Relaxed structures: P6/mmm SrAg5(10-10) on Pm-3m CsPbBr3(100)

4 cells of SrAg5(10-10) on 3 of CsPbBr3(100), with [1-210] along [010]; the film is strained by +3.2% and −3.0% in the plane and +0.5% along its normal. The learned potential PET-MAD placed the film on the substrate, for up to three pairs of terminations. DFT then relaxed up to 6 Å on each side of the interface, with the rest of the substrate held and the rest of the film rigid, and the same atoms of each slab alone.

The interface (60 Ag, 36 Br, 12 Cs, 12 Pb and 12 Sr atoms), relaxed in r2SCAN+rVV10:
132
Lattice="5.8804 0 0 0 17.6413 0 0 0 50.4" pbc="T T F"
Br 2.912 2.928 7.212
Br 2.912 8.808 7.212
Br 2.912 14.689 7.212
Cs 5.874 5.877 7.863
Cs 5.874 11.757 7.863
Cs 5.874 17.638 7.863
Pb 2.93 2.939 10.108
Pb 2.93 8.819 10.108
Pb 2.93 14.7 10.108
Br 5.871 2.929 10.306
Br 2.921 5.877 10.302
Br 5.871 8.809 10.306
Br 2.921 11.758 10.302
Br 5.871 14.69 10.306
Br 2.921 17.638 10.302
Cs 0 0 13.182
Br 2.94 2.94 13.182
Cs 0 5.88 13.182
Br 2.94 8.821 13.182
Cs 0 11.761 13.182
Br 2.94 14.701 13.182
Br 2.94 0 16.122
Br 0 2.94 16.122
Pb 2.94 2.94 16.122
Br 2.94 5.88 16.122
Br 0 8.821 16.122
Pb 2.94 8.821 16.122
Br 2.94 11.761 16.122
Br 0 14.701 16.122
Pb 2.94 14.701 16.122
Cs 0 0 19.062
Br 2.94 2.94 19.062
Cs 0 5.88 19.062
Br 2.94 8.821 19.062
Cs 0 11.761 19.062
Br 2.94 14.701 19.062
Br 2.94 0 22.002
Br 0 2.94 22.002
Pb 2.94 2.94 22.002
Br 2.94 5.88 22.002
Br 0 8.821 22.002
Pb 2.94 8.821 22.002
Br 2.94 11.761 22.002
Br 0 14.701 22.002
Pb 2.94 14.701 22.002
Cs 5.844 5.91 24.389
Cs 0.026 11.599 24.452
Cs 5.707 0.799 24.904
Br 2.776 3.104 24.942
Br 2.962 8.749 24.925
Br 3.34 14.136 24.991
Pb 1.966 15.555 27.335
Br 0.865 12.894 27.689
Pb 2.126 5.83 27.88
Br 5.036 6.991 27.928
Br 4.957 16.221 27.866
Br 5.123 3.142 28.048
Pb 1.59 9.065 27.979
Br 3.938 11.037 28.091
Br 2.057 0.928 28.484
Sr 4.915 0.79 29.931
Sr 4.797 13.766 29.862
Ag 1.958 3.22 30.013
Ag 1.711 11.483 30.073
Ag 2.032 15.986 30.167
Sr 4.916 5.057 30.296
Ag 1.983 7.296 30.296
Sr 4.758 9.265 30.283
Ag 1.917 0.679 31.83
Ag 1.906 13.828 31.763
Ag 1.968 5.095 31.905
Ag 1.839 9.477 31.901
Ag 3.411 2.849 32.567
Ag 0.465 2.881 32.587
Ag 0.391 11.701 32.571
Ag 3.357 11.664 32.589
Ag 0.441 16.073 32.558
Ag 3.38 16.09 32.617
Ag 0.43 7.244 32.7
Ag 3.379 7.299 32.737
Ag 4.88 0.65 33.364
Ag 4.83 13.887 33.382
Ag 4.833 5.046 33.497
Ag 4.871 9.494 33.487
Sr 1.92 0.646 35.1
Ag 4.859 2.851 35.1
Sr 1.92 5.056 35.1
Ag 4.859 7.261 35.1
Sr 1.92 9.466 35.1
Ag 4.859 11.671 35.1
Sr 1.92 13.877 35.1
Ag 4.859 16.082 35.1
Ag 4.86 0.645 36.755
Ag 4.86 5.056 36.755
Ag 4.86 9.466 36.755
Ag 4.86 13.876 36.755
Ag 0.449 2.852 37.582
Ag 3.389 2.851 37.579
Ag 0.449 7.263 37.582
Ag 3.389 7.261 37.579
Ag 0.449 11.673 37.582
Ag 3.389 11.672 37.579
Ag 0.449 16.083 37.582
Ag 3.389 16.082 37.579
Ag 1.919 0.645 38.405
Ag 1.919 5.056 38.405
Ag 1.919 9.466 38.405
Ag 1.919 13.876 38.405
Sr 4.863 0.644 40.035
Ag 1.919 2.851 40.036
Sr 4.863 5.054 40.035
Ag 1.919 7.261 40.036
Sr 4.863 9.464 40.035
Ag 1.919 11.671 40.036
Sr 4.863 13.875 40.035
Ag 1.919 16.082 40.036
Ag 1.918 0.647 41.803
Ag 1.918 5.057 41.803
Ag 1.918 9.468 41.803
Ag 1.918 13.878 41.803
Ag 0.383 2.852 42.379
Ag 3.454 2.853 42.38
Ag 0.383 7.263 42.379
Ag 3.454 7.264 42.38
Ag 0.383 11.673 42.379
Ag 3.454 11.674 42.38
Ag 0.383 16.083 42.379
Ag 3.454 16.084 42.38
Ag 4.857 0.647 43.194
Ag 4.857 5.058 43.194
Ag 4.857 9.468 43.194
Ag 4.857 13.878 43.194

The strained slab of P6/mmm SrAg5(10-10) alone (60 Ag and 12 Sr atoms), relaxed in r2SCAN+rVV10:
72
Lattice="5.8804 0 0 0 17.6413 0 0 0 26.88" pbc="T T F"
Ag 1.91 2.857 6.918
Ag 1.906 7.271 6.918
Ag 1.915 11.677 6.918
Ag 1.905 16.091 6.918
Sr 4.864 0.655 7.006
Sr 4.866 5.065 7.005
Sr 4.858 9.475 7.006
Sr 4.867 13.885 7.005
Ag 1.92 0.653 8.577
Ag 1.926 5.064 8.574
Ag 1.914 9.474 8.579
Ag 1.926 13.884 8.574
Ag 0.438 2.86 9.362
Ag 3.401 2.857 9.358
Ag 0.438 7.265 9.363
Ag 3.402 7.271 9.356
Ag 0.437 11.683 9.36
Ag 3.401 11.676 9.359
Ag 0.439 16.087 9.364
Ag 3.402 16.091 9.356
Ag 4.859 0.653 10.221
Ag 4.854 5.064 10.222
Ag 4.863 9.474 10.221
Ag 4.854 13.884 10.222
Sr 1.918 0.653 11.855
Ag 4.858 2.858 11.854
Sr 1.918 5.064 11.855
Ag 4.858 7.268 11.854
Sr 1.918 9.474 11.855
Ag 4.858 11.679 11.854
Sr 1.918 13.884 11.855
Ag 4.858 16.089 11.854
Ag 4.858 0.653 13.509
Ag 4.858 5.063 13.509
Ag 4.858 9.473 13.509
Ag 4.858 13.884 13.509
Ag 0.447 2.86 14.336
Ag 3.388 2.859 14.334
Ag 0.447 7.27 14.336
Ag 3.388 7.269 14.334
Ag 0.447 11.68 14.336
Ag 3.388 11.679 14.334
Ag 0.447 16.091 14.336
Ag 3.388 16.09 14.334
Ag 1.918 0.653 15.16
Ag 1.918 5.063 15.16
Ag 1.918 9.473 15.16
Ag 1.918 13.884 15.16
Sr 4.862 0.651 16.789
Ag 1.918 2.858 16.79
Sr 4.862 5.062 16.789
Ag 1.918 7.269 16.79
Sr 4.862 9.472 16.789
Ag 1.918 11.679 16.79
Sr 4.862 13.882 16.789
Ag 1.918 16.089 16.79
Ag 1.917 0.654 18.557
Ag 1.917 5.065 18.557
Ag 1.917 9.475 18.557
Ag 1.917 13.885 18.557
Ag 0.382 2.86 19.133
Ag 3.452 2.861 19.134
Ag 0.382 7.27 19.133
Ag 3.452 7.271 19.134
Ag 0.382 11.681 19.133
Ag 3.452 11.682 19.134
Ag 0.382 16.091 19.133
Ag 3.452 16.092 19.134
Ag 4.856 0.655 19.949
Ag 4.856 5.065 19.949
Ag 4.856 9.475 19.949
Ag 4.856 13.886 19.949

The interface (60 Ag, 36 Br, 12 Cs, 12 Pb and 12 Sr atoms), relaxed in r2SCAN+rVV10:
132
Lattice="5.8804 0 0 0 17.6413 0 0 0 50.4" pbc="T T F"
Br 2.912 2.928 7.362
Br 2.912 8.808 7.362
Br 2.912 14.689 7.362
Cs 5.874 5.877 8.013
Cs 5.874 11.757 8.013
Cs 5.874 17.638 8.013
Pb 2.93 2.939 10.258
Pb 2.93 8.819 10.258
Pb 2.93 14.7 10.258
Br 5.871 2.929 10.456
Br 2.921 5.877 10.452
Br 5.871 8.809 10.456
Br 2.921 11.758 10.452
Br 5.871 14.69 10.456
Br 2.921 17.638 10.452
Cs 0 0 13.332
Br 2.94 2.94 13.332
Cs 0 5.88 13.332
Br 2.94 8.821 13.332
Cs 0 11.761 13.332
Br 2.94 14.701 13.332
Br 2.94 0 16.272
Br 0 2.94 16.272
Pb 2.94 2.94 16.272
Br 2.94 5.88 16.272
Br 0 8.821 16.272
Pb 2.94 8.821 16.272
Br 2.94 11.761 16.272
Br 0 14.701 16.272
Pb 2.94 14.701 16.272
Cs 0 0 19.212
Br 2.94 2.94 19.212
Cs 0 5.88 19.212
Br 2.94 8.821 19.212
Cs 0 11.761 19.212
Br 2.94 14.701 19.212
Br 2.94 0 22.152
Br 0 2.94 22.152
Pb 2.94 2.94 22.152
Br 2.94 5.88 22.152
Br 0 8.821 22.152
Pb 2.94 8.821 22.152
Br 2.94 11.761 22.152
Br 0 14.701 22.152
Pb 2.94 14.701 22.152
Cs 5.858 0.08 24.881
Cs 5.861 5.862 24.883
Cs 0.089 11.769 24.854
Br 2.794 2.943 25.078
Br 2.956 8.84 25.109
Br 2.947 14.716 25.116
Br 5.689 2.978 27.29
Br 0.024 8.685 27.384
Br 0.021 14.927 27.405
Br 3.39 11.792 27.615
Br 2.949 5.899 27.732
Br 2.986 0.04 27.754
Pb 2.675 2.975 28.134
Pb 2.938 8.823 28.105
Pb 2.932 14.755 28.097
Ag 5.572 7.506 29.916
Ag 5.141 11.879 29.877
Ag 5.571 16.25 29.894
Ag 5.312 3.055 30.002
Ag 3.969 0.72 30.725
Ag 3.966 5.389 30.713
Ag 0.907 0.899 30.814
Ag 0.911 5.211 30.806
Ag 0.88 9.824 30.839
Ag 0.877 13.936 30.84
Ag 3.991 9.582 30.91
Ag 3.992 14.177 30.916
Ag 2.556 3.055 31.325
Ag 2.304 7.494 31.421
Ag 2.3 16.262 31.427
Ag 2.562 11.88 31.463
Ag 2.479 0.862 33.139
Sr 5.394 3.062 33.142
Ag 2.48 5.254 33.135
Sr 5.346 7.423 33.143
Sr 5.348 16.336 33.144
Ag 2.408 9.674 33.189
Sr 5.416 11.878 33.162
Ag 2.406 14.085 33.19
Ag 2.439 3.058 34.81
Ag 2.439 7.469 34.81
Ag 2.439 11.879 34.81
Ag 2.439 16.289 34.81
Ag 0.968 0.854 35.634
Ag 3.908 0.855 35.637
Ag 0.968 5.264 35.634
Ag 3.908 5.265 35.637
Ag 0.968 9.675 35.634
Ag 3.908 9.676 35.637
Ag 0.968 14.085 35.634
Ag 3.908 14.086 35.637
Ag 5.379 3.058 36.46
Ag 5.379 7.469 36.46
Ag 5.379 11.879 36.46
Ag 5.379 16.289 36.46
Ag 5.379 0.853 38.115
Sr 2.439 3.059 38.115
Ag 5.379 5.264 38.115
Sr 2.439 7.469 38.115
Ag 5.379 9.674 38.115
Sr 2.439 11.88 38.115
Ag 5.379 14.084 38.115
Sr 2.439 16.29 38.115
Ag 5.374 3.059 39.739
Ag 5.374 7.469 39.739
Ag 5.374 11.879 39.739
Ag 5.374 16.29 39.739
Ag 0.957 0.854 40.595
Ag 3.912 0.854 40.592
Ag 0.957 5.265 40.595
Ag 3.912 5.265 40.592
Ag 0.957 9.675 40.595
Ag 3.912 9.675 40.592
Ag 0.957 14.085 40.595
Ag 3.912 14.085 40.592
Ag 2.438 3.058 41.39
Ag 2.438 7.469 41.39
Ag 2.438 11.879 41.39
Ag 2.438 16.289 41.39
Sr 5.383 3.061 42.928
Sr 5.383 7.472 42.928
Sr 5.383 11.882 42.928
Sr 5.383 16.292 42.928
Ag 2.429 0.856 43.034
Ag 2.429 5.266 43.034
Ag 2.429 9.676 43.034
Ag 2.429 14.087 43.034

The strained slab of P6/mmm SrAg5(10-10) alone (60 Ag and 12 Sr atoms), relaxed in r2SCAN+rVV10:
72
Lattice="5.8804 0 0 0 17.6413 0 0 0 26.88" pbc="T T F"
Ag 5.369 3.063 6.959
Ag 5.369 7.473 6.959
Ag 5.369 11.884 6.959
Ag 5.369 16.294 6.959
Ag 0.901 0.858 7.735
Ag 3.957 0.858 7.734
Ag 0.901 5.268 7.735
Ag 3.957 5.268 7.734
Ag 0.901 9.678 7.735
Ag 3.957 9.678 7.734
Ag 0.901 14.089 7.735
Ag 3.957 14.089 7.734
Ag 2.429 3.063 8.317
Ag 2.429 7.473 8.317
Ag 2.429 11.883 8.317
Ag 2.429 16.294 8.317
Ag 2.429 0.857 10.075
Sr 5.371 3.062 10.08
Ag 2.429 5.267 10.075
Sr 5.371 7.472 10.08
Ag 2.429 9.678 10.075
Sr 5.371 11.882 10.08
Ag 2.429 14.088 10.075
Sr 5.371 16.293 10.08
Ag 2.43 3.062 11.723
Ag 2.43 7.472 11.723
Ag 2.43 11.882 11.723
Ag 2.43 16.293 11.723
Ag 0.96 0.857 12.548
Ag 0.96 5.268 12.548
Ag 0.96 9.678 12.548
Ag 0.96 14.088 12.548
Ag 3.9 0.858 12.55
Ag 3.9 5.269 12.55
Ag 3.9 9.679 12.55
Ag 3.9 14.089 12.55
Ag 5.37 3.062 13.374
Ag 5.37 7.472 13.374
Ag 5.37 11.882 13.374
Ag 5.37 16.293 13.374
Ag 5.37 0.857 15.029
Sr 2.431 3.062 15.029
Ag 5.37 5.267 15.029
Sr 2.431 7.473 15.029
Ag 5.37 9.677 15.029
Sr 2.431 11.883 15.029
Ag 5.37 14.088 15.029
Sr 2.431 16.293 15.029
Ag 5.365 3.062 16.652
Ag 5.365 7.472 16.652
Ag 5.365 11.883 16.652
Ag 5.365 16.293 16.652
Ag 0.949 0.858 17.508
Ag 3.903 0.858 17.505
Ag 0.949 5.268 17.508
Ag 3.903 5.268 17.505
Ag 0.949 9.678 17.508
Ag 3.903 9.678 17.505
Ag 0.949 14.089 17.508
Ag 3.903 14.089 17.505
Ag 2.43 3.062 18.303
Ag 2.43 7.472 18.303
Ag 2.43 11.882 18.303
Ag 2.43 16.293 18.303
Sr 5.375 3.065 19.841
Sr 5.375 7.475 19.841
Sr 5.375 11.885 19.841
Sr 5.375 16.296 19.841
Ag 2.42 0.859 19.947
Ag 2.42 5.269 19.947
Ag 2.42 9.68 19.947
Ag 2.42 14.09 19.947

The interface (60 Ag, 36 Br, 12 Cs, 12 Pb and 12 Sr atoms), relaxed in r2SCAN+rVV10:
132
Lattice="5.8804 0 0 0 17.6413 0 0 0 50.4" pbc="T T F"
Pb 2.93 2.936 7.162
Pb 2.93 8.816 7.162
Pb 2.93 14.697 7.162
Br 5.873 2.933 7.529
Br 2.932 5.874 7.529
Br 5.873 8.814 7.529
Br 2.932 11.754 7.529
Br 5.873 14.694 7.529
Br 2.932 17.635 7.529
Br 2.932 2.935 9.992
Cs 5.879 5.877 10.011
Br 2.932 8.816 9.992
Cs 5.879 11.757 10.011
Br 2.932 14.696 9.992
Cs 5.879 17.638 10.011
Br 2.94 0 12.988
Br 0 2.94 12.988
Pb 2.94 2.94 12.988
Br 2.94 5.88 12.988
Br 0 8.821 12.988
Pb 2.94 8.821 12.988
Br 2.94 11.761 12.988
Br 0 14.701 12.988
Pb 2.94 14.701 12.988
Cs 0 0 15.928
Br 2.94 2.94 15.928
Cs 0 5.88 15.928
Br 2.94 8.821 15.928
Cs 0 11.761 15.928
Br 2.94 14.701 15.928
Br 2.94 0 18.869
Br 0 2.94 18.869
Pb 2.94 2.94 18.869
Br 2.94 5.88 18.869
Br 0 8.821 18.869
Pb 2.94 8.821 18.869
Br 2.94 11.761 18.869
Br 0 14.701 18.869
Pb 2.94 14.701 18.869
Cs 0 0 21.809
Br 2.94 2.94 21.809
Cs 0 5.88 21.809
Br 2.94 8.821 21.809
Cs 0 11.761 21.809
Br 2.94 14.701 21.809
Br 2.935 0.022 24.389
Br 5.878 2.93 24.381
Br 2.933 5.896 24.364
Br 2.932 11.77 24.422
Br 5.878 14.869 24.527
Br 5.876 8.756 24.625
Pb 2.936 2.959 24.686
Pb 2.935 8.792 24.842
Pb 2.937 14.771 24.779
Cs 5.872 11.876 26.596
Cs 5.872 0.223 26.819
Cs 5.869 5.628 26.791
Br 2.924 2.828 27.866
Br 2.927 7.302 28.033
Br 2.929 15.957 27.969
Sr 2.932 0.627 30.236
Ag 5.868 2.829 30.2
Sr 2.927 5.01 30.241
Ag 5.869 7.232 30.25
Ag 5.865 11.648 30.218
Ag 5.869 16.053 30.234
Sr 2.933 9.429 30.258
Sr 2.928 13.884 30.278
Ag 5.873 0.628 31.817
Ag 5.866 5.022 31.829
Ag 5.874 9.443 31.866
Ag 5.866 13.852 31.865
Ag 1.458 2.826 32.675
Ag 4.399 2.822 32.675
Ag 1.455 7.227 32.694
Ag 4.403 7.232 32.694
Ag 4.39 11.646 32.675
Ag 1.469 11.65 32.673
Ag 1.454 16.064 32.689
Ag 4.403 16.068 32.689
Ag 2.926 0.625 33.507
Ag 2.932 5.027 33.508
Ag 2.925 9.439 33.512
Ag 2.931 13.857 33.517
Sr 5.869 0.622 35.155
Ag 2.928 2.827 35.155
Sr 5.869 5.032 35.155
Ag 2.928 7.237 35.155
Sr 5.869 9.443 35.155
Ag 2.928 11.647 35.155
Sr 5.869 13.853 35.155
Ag 2.928 16.058 35.155
Ag 2.929 0.621 36.81
Ag 2.929 5.032 36.81
Ag 2.929 9.442 36.81
Ag 2.929 13.852 36.81
Ag 1.458 2.827 37.634
Ag 4.398 2.828 37.636
Ag 1.458 7.237 37.634
Ag 4.398 7.239 37.636
Ag 1.458 11.648 37.634
Ag 4.398 11.649 37.636
Ag 1.458 16.058 37.634
Ag 4.398 16.059 37.636
Ag 5.869 0.621 38.46
Ag 5.869 5.032 38.46
Ag 5.869 9.442 38.46
Ag 5.869 13.852 38.46
Sr 2.932 0.62 40.089
Ag 5.868 2.827 40.09
Sr 2.932 5.03 40.089
Ag 5.868 7.237 40.09
Sr 2.932 9.441 40.089
Ag 5.868 11.648 40.09
Sr 2.932 13.851 40.089
Ag 5.868 16.058 40.09
Ag 5.867 0.623 41.857
Ag 5.867 5.033 41.857
Ag 5.867 9.444 41.857
Ag 5.867 13.854 41.857
Ag 1.523 2.829 42.434
Ag 4.332 2.829 42.434
Ag 1.523 7.24 42.434
Ag 4.332 7.239 42.434
Ag 4.332 11.649 42.434
Ag 1.523 11.65 42.434
Ag 1.523 16.06 42.434
Ag 4.332 16.059 42.434
Ag 2.926 0.623 43.249
Ag 2.926 5.034 43.249
Ag 2.926 9.444 43.249
Ag 2.926 13.854 43.249
